Relaxed surfaces of La5Bi2O12 (C2/m)

Miller indices refer to the conventional cell with roughly a = 13.3 Å, b = 6.4 Å, c = 7.9 Å, beta = 107.4°. A slab's termination, or an adsorbate's site, needn't be the most stable one. Unless it was free, the lattice is the bulk crystal's, which may come from another functional.

A (11-2) slab (8 Bi, 20 La and 48 O atoms), relaxed in r2SCAN with the first 32 atoms held:
76
Lattice="7.3318 0 0 -0.3743 12.8995 0 0 0 28.1966" pbc="T T F"
O 3.545 2.535 11.582
O 6.909 4.522 11.61
Bi 1.367 9.99 11.604
O 2.49 8.141 12.008
La 4.295 0.262 12.298
La 1.263 2.808 12.326
La 4.534 4.689 12.424
La 0.474 6.57 12.523
La 4.774 9.116 12.551
O 6.578 1.237 12.841
O 2.16 4.856 13.239
Bi -0.004 12.288 13.245
O 2.112 0.588 13.318
O 5.524 6.843 13.267
O 5.45 11.316 13.334
O 1.066 10.471 13.681
O 5.205 3.596 14.516
O 4.534 0.58 14.879
O 0.821 2.751 14.862
O 0.747 7.224 14.93
Bi 6.275 1.779 14.952
O 4.111 9.211 14.958
O -0.307 12.831 15.356
La 1.497 4.951 15.646
La 5.797 7.497 15.674
La 1.737 9.378 15.772
La 2.351 0.905 15.899
La 5.008 11.259 15.871
O 3.781 5.926 16.189
Bi 4.904 4.077 16.593
O 6.694 9.545 16.587
O 2.726 11.532 16.615
Bi 4.152 5.248 7.911
O 3.056 7.318 7.901
O 6.1 6.359 8.316
O 2.285 4.052 8.371
O 5.971 10.83 8.548
O 5.257 3.493 8.647
O 2.028 12.8 8.639
La 6.585 8.452 9.03
La 3.737 11.17 9.094
La 3.302 2.111 9.238
La 0.069 4.469 9.212
La -0.223 12.884 9.19
O 1.659 9.498 9.586
Bi 2.819 7.518 9.867
O 5.032 0.16 10.059
O 0.934 2.105 10.062
O 0.916 6.711 10.087
O 4.488 8.803 10.103
O 3.877 5.761 10.24
O 0.308 11.794 11.25
O 6.971 8.875 11.591
O 3.175 10.979 11.592
O 3.096 3.088 16.604
O 6.632 5.192 16.606
O 5.963 2.273 16.947
O 2.394 8.306 17.957
O 1.614 1.007 18.138
O 1.783 5.264 18.094
O 5.355 7.356 18.11
O 5.337 11.962 18.135
Bi 3.452 6.549 18.33
O 4.612 4.569 18.61
La 6.494 1.183 19.006
La 6.202 9.598 18.985
La 2.969 11.956 18.958
La 2.534 2.897 19.103
La 7.018 5.615 19.167
O 1.014 10.574 19.549
O 4.243 1.267 19.558
O 0.3 3.237 19.648
O 3.986 10.015 19.826
O 0.171 7.708 19.881
O 3.215 6.749 20.295
Bi 2.119 8.819 20.286

A (110) slab (8 Bi, 20 La and 48 O atoms), relaxed in r2SCAN with the first 26 atoms held:
76
Lattice="7.8545 0 0 -3.9134 14.1241 0 0 0 27.0689" pbc="T T F"
La 0.12 6.267 11.823
La 3.783 6.307 11.803
La 2.09 13.329 11.823
La -2.101 13.369 11.803
Bi 3.927 2.193 12.135
Bi -1.957 9.255 12.135
O 3.934 0.241 12.954
O -0.019 0.444 13.007
O -1.949 7.303 12.954
O 1.952 7.506 13.007
La 0 2.904 13.534
O 2.454 2.916 13.528
O 5.401 2.893 13.54
O -0.483 9.955 13.54
La 1.971 9.966 13.534
O 4.424 9.978 13.528
O 0.019 5.364 14.062
O 3.92 5.568 14.115
O 1.989 12.427 14.062
O -1.964 12.63 14.115
Bi 3.927 3.616 14.933
Bi -1.957 10.678 14.933
La 1.851 6.604 15.246
La 3.821 13.666 15.246
La -1.812 6.563 15.266
La 0.158 13.625 15.266
O 2.229 0.255 8.017
O 5.592 0.254 8.005
La -0.022 0.505 8.318
O 1.962 10.544 8.413
O -0.019 2.729 8.638
O 3.927 2.793 8.626
O -1.971 9.999 8.559
Bi 3.918 0.763 8.987
Bi -1.93 7.931 9.074
La 0.13 10.875 9.503
La 3.766 10.78 9.58
La 1.859 3.698 9.698
La 6.002 3.698 9.724
O -0.024 13.181 10.224
O 3.947 13.155 10.186
O 5.901 5.966 10.266
O 1.965 5.846 10.414
O 4.49 8.52 10.639
O -0.545 8.559 10.635
O 2.447 1.52 10.788
O 5.377 1.502 10.761
O 3.954 4.007 11.228
O -1.965 11.074 11.241
O -0.02 3.893 11.335
O 1.983 11.017 11.306
O 1.991 8.978 15.734
O 3.935 1.797 15.828
O -0.013 1.854 15.763
O -1.983 8.864 15.841
O -0.477 11.351 16.281
O 4.449 11.368 16.308
O 2.515 4.312 16.434
O 5.335 4.351 16.43
O 0.005 7.025 16.655
O 3.924 6.905 16.803
O -1.919 13.814 16.845
O 1.964 13.84 16.883
La 3.823 9.173 17.345
La 0.112 9.173 17.371
La 6.059 2.091 17.489
La 1.84 1.995 17.566
Bi 3.901 4.94 17.995
Bi -1.947 12.108 18.082
O -1.956 10.078 18.442
O 1.989 10.141 18.431
O 3.941 2.871 18.51
O 0.009 2.327 18.656
La 1.992 12.366 18.751
O -0.258 12.616 19.052
O 4.233 12.617 19.064

A (001) slab (8 Bi, 20 La and 48 O atoms), relaxed in r2SCAN with the first 36 atoms held:
76
Lattice="7.3318 0 0 -1.7367 11.5232 0 0 0 30.6315" pbc="T T F"
O 2.375 0.61 12.134
O 3.787 3.519 12.134
O 5.172 6.371 12.134
O -0.747 9.28 12.134
La 6.069 4.173 12.581
La 1.535 9.935 12.581
O 6.661 0.326 13.905
O 0.754 3.194 13.913
O 2.127 6.087 13.905
O 3.551 8.956 13.913
La 3.037 2.085 14.037
La 5.835 7.847 14.037
O 5.22 2.943 14.678
O -0.821 5.601 14.678
O 0.686 8.705 14.678
O 1.976 11.363 14.678
Bi 6.962 1.925 15.316
Bi 1.056 4.862 15.316
Bi 2.428 7.686 15.316
Bi 3.854 10.624 15.316
O 1.508 1.186 15.953
O 2.798 3.843 15.953
O 4.305 6.947 15.953
O 5.596 9.605 15.953
La 4.981 4.701 16.594
La 0.447 10.463 16.594
O 5.892 0.699 16.726
O -0.067 3.593 16.718
O 1.357 6.461 16.726
O 2.73 9.354 16.718
La 1.949 2.613 18.051
La 4.747 8.375 18.051
O 2.846 0.415 18.498
O 4.231 3.268 18.498
O 5.644 6.177 18.498
O -0.303 9.03 18.498
Bi 4.094 5.04 8.011
Bi -0.112 10.855 8.195
O 5.814 4.024 8.396
O 1.911 11.429 8.659
O 0.652 8.975 8.849
O 2.914 3.924 9.332
O 4.306 6.717 9.302
La 0.389 3.341 9.393
La 3.008 9.434 9.408
O 1.237 1.069 9.481
O 5.448 9.962 9.473
O 0.681 5.785 9.963
La -0.838 7.817 10.257
La 3.783 1.595 10.409
O 6.368 2.319 11.032
O 3.194 11.031 11.143
O 0.594 4.994 11.205
O 2.195 8.16 11.195
La 7.317 0.046 11.334
La 2.961 5.873 11.266
La 5.236 0.979 19.297
O 1.289 4.388 19.437
La 0.523 6.675 19.366
O 2.89 7.555 19.426
O 0.29 1.518 19.488
O 4.448 10.229 19.599
La -0.299 10.953 20.222
La 4.322 4.731 20.375
O 2.803 6.763 20.668
O 5.368 2.586 21.158
La 0.476 3.114 21.223
La 3.095 9.207 21.239
O 2.247 11.479 21.15
O -0.822 5.831 21.33
O 0.57 8.625 21.299
O 2.832 3.573 21.783
O 1.573 1.119 21.972
O 5.002 8.524 22.236
Bi 3.596 1.693 22.436
Bi -0.61 7.508 22.62

A (510) slab (10 Bi, 25 La and 60 O atoms), relaxed in r2SCAN with the first 37 atoms held:
95
Lattice="7.8545 0 0 1.9705 17.2048 0 0 0 28.4571" pbc="T T F"
O 3.92 2.378 12.33
O 7.873 2.19 12.425
La 1.851 3.903 12.488
La 6.042 3.886 12.53
La 7.974 7.341 12.494
La 3.783 7.358 12.452
O 4.423 14.218 12.506
O 7.373 14.23 12.476
O 1.952 9.054 12.557
O 5.905 8.866 12.652
Bi 5.898 15.744 13.088
O 3.92 5.127 13.411
O 7.873 5.2 13.608
La 0 0 13.663
O 2.454 0.005 13.65
O 1.952 12.005 13.718
O 7.371 17.2 13.675
O 5.905 12.077 13.915
Bi 3.927 1.461 14.237
O 3.92 8.338 14.673
O 2.452 2.974 14.849
O 5.402 2.986 14.819
O 7.873 8.151 14.768
La 1.851 9.864 14.831
La 3.783 13.319 14.795
La 7.974 13.302 14.837
La 6.042 9.847 14.873
O 1.952 15.015 14.901
O 5.905 14.827 14.996
Bi 3.927 4.5 15.431
O 3.92 11.088 15.754
O 2.454 5.966 15.993
O 5.401 5.956 16.018
La 7.855 5.961 16.006
O 7.873 11.161 15.951
O 7.836 0.761 16.061
O 3.934 0.834 16.258
Bi 5.619 3.661 8.11
O 3.639 3.108 8.254
O 4.709 5.555 8.527
O 7.576 5.434 8.731
La 2.154 4.983 9.136
O 1.864 0.118 9.425
O 5.83 0.183 9.378
Bi 6.137 6.613 9.593
La 3.783 1.36 9.975
O 5.909 3.11 10.104
O 4.585 7.938 10.091
O 7.44 8.13 10.106
O 5.878 13.716 10.108
La 7.803 1.309 10.191
La 7.955 15.233 10.24
O 1.748 3.164 10.266
O 1.934 13.66 10.256
La 3.745 15.185 10.287
Bi 5.894 9.723 10.666
O 5.862 16.391 11.186
O 2.081 5.949 11.272
O 7.421 11.327 11.438
O 4.357 11.358 11.435
O 1.906 16.423 11.369
O 5.992 6 11.528
La 1.96 11.615 11.49
Bi 5.903 12.687 11.883
Bi 3.921 7.432 16.534
O 2.419 8.853 17.047
O 8.041 13.923 17.012
O 5.323 8.931 17.074
O 3.947 14.096 17.104
O 3.928 3.632 17.244
O 7.853 3.796 17.175
La 1.995 15.867 17.186
La 1.853 1.974 17.324
La 6.033 2.023 17.301
La 6.055 15.789 17.424
Bi 3.76 10.453 17.808
O 3.967 16.918 17.987
O 7.949 16.985 17.973
O 7.817 6.725 18.219
La 7.775 11.925 18.224
O 2.27 11.726 18.316
O 3.898 6.731 18.412
O 5.28 11.704 18.401
Bi 4.251 13.459 19.093
O 6.16 14.152 19.141
O 1.971 3.177 19.27
O 5.864 3.197 19.274
La 1.739 7.954 19.4
La 5.996 7.974 19.4
O 7.781 9.48 19.421
La 7.836 4.591 19.468
O 3.832 9.344 19.516
La 3.911 4.579 19.568
O 1.907 5.926 20.29
O 5.887 5.941 20.294

A (310) slab (6 Bi, 15 La and 36 O atoms), relaxed in r2SCAN with the first 21 atoms held:
57
Lattice="7.8545 0 0 1.9705 11.4855 0 0 0 26.1423" pbc="T T F"
O 4.423 8.798 11.33
O 7.373 8.816 11.302
O 1.952 6.384 12.064
Bi 5.898 10.173 12.211
O 7.873 2.397 12.306
O 3.92 2.6 12.251
O 5.905 6.415 12.272
La 1.851 4.06 12.717
La 6.042 4.036 12.755
La 0 0 13.071
O 2.454 0.007 13.06
O 7.371 11.478 13.082
La 3.783 7.45 13.387
La 7.974 7.425 13.425
O 1.952 9.089 13.836
Bi 3.927 1.313 13.931
O 3.92 5.071 13.87
O 5.905 8.886 13.891
O 7.873 5.102 14.078
O 2.452 2.67 14.84
O 5.402 2.688 14.812
O 3.74 3.901 8.223
Bi 5.577 4.735 8.486
O 5.886 1.013 8.913
O 5.898 8.852 8.878
O 1.867 0.961 8.953
O 1.958 8.721 8.997
La 3.755 10.177 9.34
La 7.999 10.247 9.301
O 4.48 6.259 9.532
O 7.472 6.273 9.599
La 3.785 2.104 9.726
La 1.96 6.215 9.732
La 7.84 2.012 9.937
O 5.899 3.66 10.269
O 1.792 3.885 10.407
Bi 5.984 7.436 10.359
O 5.886 11.199 10.495
O 1.93 11.189 10.689
O 7.895 0.297 15.453
O 3.939 0.287 15.647
O 8.033 7.6 15.736
Bi 3.841 4.05 15.783
O 3.926 7.825 15.874
La 1.985 9.474 16.206
La 7.865 5.27 16.41
La 6.04 9.381 16.417
O 2.353 5.213 16.544
O 5.345 5.226 16.611
La 1.826 1.238 16.841
La 6.07 1.309 16.802
O 7.867 2.765 17.145
O 3.939 10.472 17.229
O 7.958 10.525 17.19
O 3.927 2.633 17.264
Bi 4.248 6.75 17.656
O 6.085 7.585 17.919

A (11-1) slab (6 Bi, 15 La and 36 O atoms), relaxed in r2SCAN with the first 19 atoms held:
57
Lattice="7.3318 0 0 2.4232 8.8669 0 0 0 28.9589" pbc="T T F"
La 6.718 7.893 12.691
O 3.545 1.401 12.886
O 3.863 4.88 12.955
O 8.247 5.793 12.954
Bi 2.793 6.727 13.238
O 9.001 8.59 13.562
La 1.263 1.373 13.678
O 6.909 3.231 13.662
O 4.535 7.81 13.758
La 4.534 3.078 14.479
O 6.957 7.213 15.201
O 2.16 2.925 15.297
La 7.806 4.783 15.281
O 2.49 6.432 15.397
Bi 8.699 8.296 15.721
O 0.821 0.362 16.005
O 5.205 1.276 16.003
O 5.524 4.754 16.073
La 4.774 7.129 16.268
O 3.433 2.988 8.135
Bi 5.511 3.478 8.093
La 2.061 4.98 8.112
O 8.712 7.13 8.313
O 6.319 1.654 8.414
O 4.313 5.753 8.805
O 7.247 4.695 8.882
La 6.429 7.238 8.976
O 2.343 0.008 9.153
La 0.011 0.013 9.581
La 3.263 1.725 10.351
O 5.192 3.45 10.404
O 2.355 4.292 10.438
O 7.323 8.655 10.575
Bi 4.162 5.231 10.808
O 5.977 6.133 11.195
O 3.105 7.057 11.234
O 0.992 1.766 11.269
La 7.473 3.979 11.363
La 1.595 2.177 17.596
O 8.077 4.389 17.689
O 8.386 7.965 17.725
O 3.091 0.022 17.764
Bi 4.906 0.925 18.151
O 4.169 6.367 18.384
O 6.714 1.864 18.521
O 3.877 2.706 18.554
La 5.806 4.431 18.608
La 1.725 6.143 19.378
O 6.726 6.148 19.806
La 5.063 7.785 19.983
O 1.821 1.461 20.077
O 4.755 0.402 20.154
O 2.749 4.501 20.545
O 2.78 7.893 20.646
La 7.008 1.176 20.847
O 5.635 3.167 20.824
Bi 3.558 2.677 20.866

A (311) slab (8 Bi, 20 La and 48 O atoms), relaxed in r2SCAN with the first 30 atoms held:
76
Lattice="10.1349 0 0 -4.5443 10.7308 0 0 0 26.8173" pbc="T T F"
Bi 5.603 5.686 11.211
O 2.535 2.53 11.337
O 7.69 2.383 11.425
O 3.428 5.946 11.42
La 0.093 2.274 11.853
La -0.497 6.711 11.953
La 3.458 0.416 12.053
O 5.995 0.307 12.481
O 5.714 7.475 12.486
O 1.016 0.16 12.568
Bi 3.539 7.735 12.695
O 0.491 4.56 12.807
O 1.405 7.974 12.852
O 5.51 4.549 12.993
La 2.932 4.176 13.174
La 6.707 2.535 13.643
O 4.128 2.161 13.824
O 9.147 2.151 14.01
O 3.689 9.467 13.966
Bi 1.555 9.706 14.122
O -1.513 6.55 14.249
O 3.643 6.404 14.336
O -0.62 9.966 14.331
La 6.18 6.295 14.764
La 0 0 14.864
La -0.589 4.436 14.964
O 6.21 0.764 15.398
O 1.948 4.327 15.393
O 7.104 4.18 15.48
Bi 4.036 1.025 15.607
Bi 0.33 0.629 7.994
O 1.434 2.372 8.125
O -1.983 4.866 8.124
La 0.366 4.755 8.282
O 7.205 1.997 8.617
O 2.659 4.983 8.576
O -2.765 9.991 8.649
O 1.819 9.215 8.722
La -0.481 9.104 9.015
La 3.475 2.847 9.23
La 2.883 7.204 9.248
O 0.479 6.845 9.636
Bi 7.648 3.668 9.674
O 5.387 7.101 9.744
O 4.454 0.547 9.913
O 9.639 0.458 9.913
O -0.403 3.672 10.035
O 5.477 3.997 10.012
La 7.001 0.284 10.143
La -3.892 9.235 10.744
O 3.598 8.908 11.05
O 7.654 5.43 11.109
O -1.446 8.846 11.115
O 1.984 1.281 15.708
O -3.595 8.595 15.702
O 1.496 8.533 15.767
La -1.149 8.206 16.073
La 2.637 6.426 16.674
O 4.162 2.713 16.805
O -0.093 3.039 16.782
O 5.184 6.163 16.904
O 0 6.253 16.904
Bi 1.99 3.042 17.143
O -0.293 10.34 17.073
O 4.614 10.597 17.181
La 6.163 3.864 17.587
La 2.211 10.238 17.57
La 5.575 8.337 17.803
O 3.275 8.227 18.095
O 6.98 1.727 18.242
O 2.433 4.713 18.201
O -2.276 7.451 18.168
La 9.272 1.955 18.535
O 1.486 1.844 18.693
O 8.204 4.338 18.692
Bi -0.826 6.082 18.824

A (110) slab (4 Bi, 10 La and 24 O atoms), relaxed in r2SCAN with the first 14 atoms held:
38
Lattice="7.3318 0 0 -2.111 7.5655 0 0 0 26.5357" pbc="T T F"
O 1.434 6.528 11.236
La 0.24 1.948 11.803
La -0.848 5.996 11.823
Bi 4.164 3.193 12.135
O 6.042 3.725 12.954
O 4.798 7.428 13.007
O 3.863 1.58 13.528
O 3.094 4.425 13.54
La 2.423 6.785 13.534
O 0.915 2.279 14.115
O 0.049 6.142 14.062
Bi 2.793 2.811 14.933
La 0.474 0.008 15.246
La -0.614 4.056 15.266
O 6.532 2.087 8.021
O 5.74 5.357 7.996
La 4.797 7.422 8.324
O 3.64 3.058 8.567
O 2.65 6.808 8.623
Bi 5.594 3.598 8.985
La 2.159 4.764 9.641
La 3.349 0.797 9.676
O 1.024 0.284 10.14
O -0.068 4.029 10.203
O 5.235 1.971 10.739
O 4.447 4.764 10.696
O 2.418 2.7 11.148
O 3.344 7.045 15.639
O 4.542 3.275 15.773
O 2.478 1.253 16.39
O 1.735 3.985 16.398
O -1.474 5.694 16.603
O -0.334 1.98 16.72
La 4.898 1.2 17.446
La 3.786 5.256 17.499
Bi 1.527 2.443 17.979
O 3.517 2.991 18.469
O 3.179 7.003 18.626

A (51-1) slab (10 Bi, 25 La and 60 O atoms), relaxed in r2SCAN with the first 37 atoms held:
95
Lattice="10.1349 0 0 1.5114 12.8161 0 0 0 28.7287" pbc="T T F"
O 7.079 6.628 12.135
O 6.492 2.193 12.195
O 2.1 6.61 12.305
O 1.513 2.175 12.365
La 4.637 6.267 12.582
O 3.91 11.628 12.696
Bi 6.044 11.869 12.847
O 8.218 12.168 12.997
La 1.116 4.531 13.093
O 9.083 8.769 13.342
O 3.967 8.605 13.429
La 0.497 0.156 13.469
O 8.673 4.523 13.508
O 3.557 4.358 13.595
La 1.389 8.596 13.844
O 4.421 0.959 13.941
Bi 6.596 1.258 14.09
O 8.73 1.5 14.242
La 8.002 6.861 14.355
O 10.54 6.517 14.633
O 11.127 10.952 14.573
O 6.147 10.934 14.742
O 5.561 6.499 14.802
La 8.685 10.591 15.02
O 6.446 3.135 15.133
Bi 8.58 3.377 15.285
O 0.62 3.676 15.434
La 5.164 8.855 15.531
O 1.484 0.277 15.779
O 6.503 0.112 15.867
La 4.544 4.479 15.906
O 2.585 8.846 15.946
O 7.604 8.682 16.033
La 3.925 0.104 16.282
O 8.469 5.283 16.378
Bi 10.644 5.582 16.528
O 2.643 5.824 16.679
Bi 7.629 2.969 7.824
O 5.543 2.691 8.057
O 10.285 3.404 8.172
O 1.169 0.109 8.811
La 4.052 4.141 8.907
O 7.63 4.742 8.943
Bi 9.993 5.295 8.939
O 1.812 8.811 8.851
La 3.305 0.045 9.085
O 2.162 5.656 9.377
O 8.101 1.949 9.573
La 1.489 10.989 9.643
O 3.002 2.288 9.788
O 4.031 10.835 9.93
La 0.458 2.027 10.079
O 9.23 10.758 10.111
Bi 1.943 7.492 10.359
O 10.019 7.39 10.591
O 4.092 7.812 10.65
La 7.296 0.122 10.753
O 9.91 4.358 10.886
O 4.659 0.161 11.029
O 4.968 4.403 10.953
La 8.355 8.79 11.164
O 9.59 0.039 11.266
La 7.487 4.335 11.319
O 1.963 9.508 11.596
Bi 4.088 9.686 11.623
O 6.197 9.955 11.851
La 3.901 2.501 12.068
O 3.547 2.49 16.867
La 1.805 11.221 16.877
O 8.622 2.476 17.085
O 9.526 10.659 17.21
O 4.45 10.875 17.256
La 1.036 2.01 17.494
O 10.516 7.459 17.495
Bi 2.489 7.769 17.743
O 4.668 7.98 17.798
O 9.853 0.223 18.148
La 7.452 0.423 18.105
O 5.549 4.607 18.063
O 5.072 0.441 18.248
La 8.385 8.647 18.203
O 10.489 4.513 18.298
La 7.837 4.344 18.643
O 2.506 9.593 18.752
O 6.752 9.994 18.875
Bi 4.741 9.808 19.001
La 4.591 2.541 19.078
O 7.463 6.596 19.284
O 6.992 2.371 19.375
O 2.649 6.618 19.404
O 2.157 2.595 19.484
La 5.158 6.404 19.765
La 1.897 4.592 20.275
O 4.05 4.53 20.606
O 4.743 8.679 20.635

A (51-1) slab (10 Bi, 25 La and 60 O atoms), relaxed in r2SCAN with the first 37 atoms held:
95
Lattice="10.1349 0 0 1.5114 12.8161 0 0 0 28.7287" pbc="T T F"
O 7.079 6.628 12.135
O 6.492 2.193 12.195
O 2.1 6.61 12.305
O 1.513 2.175 12.365
La 4.637 6.267 12.582
O 3.91 11.628 12.696
Bi 6.044 11.869 12.847
O 8.218 12.168 12.997
La 1.116 4.531 13.093
O 9.083 8.769 13.342
O 3.967 8.605 13.429
La 0.497 0.156 13.469
O 8.673 4.523 13.508
O 3.557 4.358 13.595
La 1.389 8.596 13.844
O 4.421 0.959 13.941
Bi 6.596 1.258 14.09
O 8.73 1.5 14.242
La 8.002 6.861 14.355
O 10.54 6.517 14.633
O 11.127 10.952 14.573
O 6.147 10.934 14.742
O 5.561 6.499 14.802
La 8.685 10.591 15.02
O 6.446 3.135 15.133
Bi 8.58 3.377 15.285
O 0.62 3.676 15.434
La 5.164 8.855 15.531
O 1.484 0.277 15.779
O 6.503 0.112 15.867
La 4.544 4.479 15.906
O 2.585 8.846 15.946
O 7.604 8.682 16.033
La 3.925 0.104 16.282
O 8.469 5.283 16.378
Bi 10.644 5.582 16.528
O 2.643 5.824 16.679
Bi 7.76 3.146 7.785
O 5.755 3.582 7.811
O 10.416 3.65 8.119
O 5.668 0.108 8.685
O 1.061 0.132 8.827
La 3.97 4.164 8.891
O 8.008 5.024 8.861
La 5.023 12.77 9.039
Bi 10.059 5.294 9.205
O 2.031 5.651 9.253
O 8.051 2.274 9.664
O 3.058 2.28 9.769
La 1.464 11.217 9.842
O 9.783 7.193 9.929
O 3.955 10.728 9.899
La 0.532 1.967 10.094
O 9.283 10.643 10.238
La 7.002 0.184 10.447
Bi 2.046 7.551 10.372
O 4.231 7.827 10.673
O 4.993 4.418 10.936
O 9.972 4.34 11.008
O 9.616 0.114 11.206
O 4.553 0.19 11.179
La 8.315 8.802 11.161
La 7.454 4.293 11.355
O 1.97 9.615 11.645
Bi 4.102 9.695 11.649
O 6.228 10.022 11.819
La 3.892 2.519 12.085
O 3.598 2.467 16.822
La 1.788 11.186 16.881
O 8.628 2.459 17.067
O 4.531 10.833 17.084
O 9.482 10.723 17.161
La 1.046 1.987 17.489
O 10.492 7.416 17.487
Bi 2.467 7.809 17.81
O 5.486 4.577 18.045
O 4.61 8.128 17.968
O 9.827 0.202 18.146
La 7.47 0.393 18.127
O 10.574 4.422 18.177
La 8.37 8.567 18.244
O 5.035 0.333 18.271
O 2.236 9.602 18.707
La 8.158 4.264 18.971
Bi 4.726 10.159 19.025
La 4.577 2.53 19.082
O 6.728 9.723 19.101
O 7.46 6.537 19.188
O 6.964 2.3 19.368
O 2.201 2.476 19.414
La 5.153 6.223 19.547
O 2.662 6.626 19.452
La 1.708 4.507 20.306
O 4.057 4.466 20.576
O 9.7 4.302 20.721

A (42-1) slab (10 Bi, 25 La and 60 O atoms), relaxed in r2SCAN with the first 29 atoms held:
95
Lattice="9.192 0 0 -1.3678 15.0525 0 0 0 27.2968" pbc="T T F"
O 2.331 5.789 12.064
O 6.263 13.304 12.083
O -0.566 6.377 12.22
La 6.768 7.933 12.407
O 3.26 14.053 12.397
La 5.221 1.536 12.602
O 7.361 10.468 12.611
O 3.363 3.092 12.788
O 0.465 3.68 12.944
O 4.358 11.218 12.925
La 4.454 5.313 13.502
O 0.918 11.139 13.534
O 6.187 3.632 13.556
La 2.796 9.469 13.648
Bi 4.763 13.213 13.626
O 0.773 0.253 13.741
Bi 0.829 5.725 13.671
O 4.675 7.799 13.763
La 1.139 13.624 13.794
O 6.495 0.205 14.352
O 1.235 7.72 14.372
O 3.598 0.793 14.508
La 1.74 2.35 14.695
O 7.424 8.469 14.685
O 2.333 4.885 14.9
La 8.017 11.004 14.89
O 6.159 12.561 15.077
O 8.522 5.634 15.214
O 3.262 13.149 15.233
O 5.436 10.361 7.87
La 5.818 12.926 8.275
O 4.113 14.283 8.317
O 6.271 7.355 8.493
Bi 6.853 9.242 8.894
Bi 2.827 1.585 8.951
La 6.496 1.394 9.144
O 2.973 7.382 9.157
O 0.698 14.752 9.173
O 6.757 14.754 9.18
O 6.388 3.81 9.434
La 4.932 5.671 9.369
La 3.369 9.685 9.389
O 1.812 11.317 9.468
O 3.334 3.96 9.804
O 7.33 11.44 9.839
La 2.5 13.539 10.012
O 4.505 11.983 10.083
O 0.472 4.674 10.244
O 8.401 8.685 10.237
O 4.404 1.104 10.279
La 1.069 7.055 10.294
O 1.481 1.897 10.586
O 5.545 9.321 10.665
La -1.157 14.934 11.129
La 0.312 10.875 11.195
O 7.22 1.648 11.266
Bi 1.98 3.766 11.299
O 2.016 9.115 11.358
Bi 5.925 11.323 11.394
La 7.527 4.102 11.463
O 5.806 5.936 11.517
O 0.472 13.266 11.584
O 5.121 5.671 15.713
O -0.213 13.002 15.78
La 7.258 14.836 15.834
Bi -0.332 7.615 15.903
O 3.576 9.823 15.939
Bi 4.981 0.119 15.998
O 8.933 2.237 16.031
La 5.281 8.063 16.101
La 6.75 4.004 16.168
O 0.048 9.617 16.632
O 5.479 1.989 16.711
O 2.556 2.781 17.018
La 4.524 11.882 17.003
O 6.384 10.253 17.06
O 5.121 14.263 17.053
O 1.088 6.955 17.214
La 3.093 5.398 17.285
O 7.454 7.498 17.458
O 2.259 14.977 17.492
O 3.781 7.62 17.829
O 0.573 0.076 17.863
La 2.224 9.252 17.908
La 0.661 13.267 17.928
O 4.895 4.186 18.124
O 8.027 4.184 18.116
O 2.62 11.556 18.14
La 0.465 2.491 18.153
Bi 4.133 2.3 18.346
Bi 7.932 9.696 18.403
O -0.679 11.583 18.804
O 1.48 4.655 18.979
La -0.225 6.012 19.022
O 0.157 8.577 19.427
